Relaxed surfaces of GeCa3S2 (Cmcm)

Miller indices refer to the conventional cell with roughly a = 4.2 Å, b = 34.2 Å, c = 4.0 Å. A slab's termination, or an adsorbate's site, needn't be the most stable one. Unless it was free, the lattice is the bulk crystal's, which may come from another functional.

A (010) slab (6 Ca, 2 Ge and 4 S atoms), relaxed in r2SCAN with the first 4 atoms held:
12
Lattice="4.0084 0 0 0 4.2077 0 0 0 29.1989" pbc="T T F"
S 1.002 0 13.222
Ca 3.006 2.104 13.181
Ca 1.002 0 16.036
S 3.006 2.104 16.008
Ca 3.006 0 7.494
Ge 1.002 2.104 8.162
Ge 3.006 2.104 9.8
Ca 1.002 0 10.461
S 1.002 0 18.842
Ca 3.006 2.104 18.864
Ca 1.002 0 21.602
S 3.006 2.104 21.698

A (010) slab (6 Ca, 2 Ge and 4 S atoms), relaxed in r2SCAN:
12
Lattice="4.0084 0 0 0 4.2077 0 0 0 29.1191" pbc="T T F"
S 1.002 2.104 7.502
Ca 3.006 0 7.577
S 3.006 0 10.323
Ca 1.002 2.104 10.339
Ca 3.006 0 13.084
Ge 1.002 2.104 13.741
Ge 3.006 2.104 15.378
Ca 1.002 0 16.035
S 1.002 0 18.796
Ca 3.006 2.104 18.78
Ca 1.002 0 21.542
S 3.006 2.104 21.617

A (111) slab (24 Ca, 8 Ge and 16 S atoms), relaxed in r2SCAN:
48
Lattice="5.8114 0 0 -1.5233 16.9594 0 0 0 25.0013" pbc="T T F"
Ge 5.124 0.84 7.425
Ca 2.214 1.472 7.377
S 2.262 4.189 7.865
Ca 5.161 4.083 7.958
S -0.586 6.937 8.122
Ca 2.324 6.95 8.211
Ca -0.567 9.731 8.448
S 2.337 9.776 8.354
Ca -0.732 15.342 8.528
S -0.588 12.554 8.575
Ge 2.179 16.04 8.591
Ca 2.312 12.551 8.656
Ge 2.351 0.461 10.335
Ca 5.242 1.159 10.404
Ca 2.356 3.836 10.672
S 5.273 3.9 10.766
Ca -0.524 6.704 10.949
S 2.382 6.678 10.981
S -0.516 9.537 11.216
Ca 2.389 9.512 11.191
S 2.38 12.338 11.44
Ca -0.53 12.384 11.407
Ca 2.346 15.094 11.611
Ge -0.567 15.73 11.674
Ge 5.419 0.236 13.327
Ca 2.506 0.873 13.39
S 2.472 3.628 13.561
Ca 5.382 3.582 13.594
S -0.444 6.429 13.785
Ca 2.462 6.454 13.81
S 2.469 9.288 14.02
Ca -0.436 9.262 14.053
S -0.421 12.066 14.235
Ca 2.495 12.13 14.329
Ca -0.391 14.807 14.597
Ge 2.501 15.505 14.667
Ca 2.539 3.415 16.345
S 5.44 3.413 16.426
Ge 1.15 16.885 16.411
Ca 5.583 0.624 16.474
Ca -0.392 6.236 16.553
S 2.515 6.19 16.647
Ca 2.528 9.016 16.79
S -0.374 9.029 16.88
Ca -0.309 11.883 17.043
S 2.59 11.777 17.137
Ca 2.638 14.494 17.624
Ge -0.273 15.126 17.576

A (101) slab (48 Ca, 16 Ge and 32 S atoms), relaxed in r2SCAN:
96
Lattice="5.8114 0 0 0 33.7945 0 0 0 25.1779" pbc="T T F"
Ca 5.127 18.432 7.323
Ca 2.221 32.259 7.323
Ge 2.214 17.807 7.422
Ge 5.12 32.885 7.422
S 5.093 21.174 7.597
S 2.142 23.923 7.633
S 5.048 26.769 7.633
S 2.187 29.517 7.597
Ca 2.193 21.081 7.697
Ca 5.044 23.959 7.718
Ca 2.139 26.733 7.718
Ca 5.098 29.611 7.697
Ge 0.726 0.749 8.726
Ca 3.633 1.446 8.721
Ca 0.728 15.451 8.721
Ge 3.631 16.148 8.726
S 3.474 4.227 8.984
S 0.535 7.023 8.987
S 3.441 9.874 8.987
S 0.568 12.67 8.984
Ca 0.574 4.221 9.067
Ca 3.44 7.045 9.088
Ca 0.534 9.852 9.088
Ca 3.48 12.676 9.067
Ge 4.986 17.67 10.352
Ca 2.096 18.371 10.365
Ca 4.996 21.06 10.422
Ca 2.09 29.632 10.422
Ca 5.002 32.32 10.365
Ge 2.081 33.022 10.352
S 2.08 21.129 10.514
Ca 2.076 23.939 10.465
S 4.981 23.911 10.507
S 2.075 26.781 10.507
Ca 4.982 26.752 10.465
S 4.985 29.562 10.514
Ge 3.472 0.8 11.826
Ca 0.558 1.44 11.814
Ca 3.419 4.156 11.823
Ca 0.487 7.038 11.841
Ca 3.393 9.859 11.841
Ca 0.513 12.741 11.823
Ca 3.464 15.458 11.814
Ge 0.567 16.098 11.826
S 0.508 4.201 11.856
S 3.393 7.016 11.856
S 0.487 9.881 11.856
S 3.414 12.696 11.856
S 4.88 21.098 13.322
S 1.995 23.913 13.322
Ca 4.901 23.935 13.337
Ca 1.995 26.757 13.337
S 4.901 26.779 13.322
S 1.975 29.594 13.322
Ge 1.916 17.697 13.352
Ca 4.83 18.337 13.364
Ca 1.97 21.054 13.355
Ca 4.875 29.638 13.355
Ca 1.925 32.355 13.364
Ge 4.822 32.995 13.352
S 3.309 4.232 14.663
S 0.408 7.013 14.671
Ca 3.313 7.042 14.713
Ca 0.407 9.855 14.713
S 3.313 9.884 14.671
S 0.403 12.665 14.663
Ge 0.402 0.773 14.826
Ca 3.293 1.474 14.813
Ca 0.392 4.162 14.756
Ca 3.298 12.735 14.756
Ca 0.387 15.423 14.813
Ge 3.308 16.124 14.826
Ca 4.814 21.118 16.111
Ca 1.949 23.943 16.09
Ca 4.854 26.749 16.09
Ca 1.909 29.573 16.111
S 1.915 21.124 16.194
S 4.853 23.92 16.191
S 1.948 26.771 16.191
S 4.82 29.568 16.194
Ge 4.663 17.647 16.452
Ca 1.755 18.343 16.457
Ca 4.661 32.348 16.457
Ge 1.757 33.045 16.452
Ca 3.196 4.184 17.481
S 3.246 7.026 17.545
Ca 0.344 7.062 17.46
Ca 3.25 9.836 17.46
S 0.34 9.871 17.545
Ca 0.29 12.713 17.481
S 0.296 4.277 17.581
S 3.201 12.62 17.581
Ge 3.174 0.91 17.755
Ge 0.268 15.988 17.755
Ca 0.262 1.535 17.854
Ca 3.168 15.362 17.854
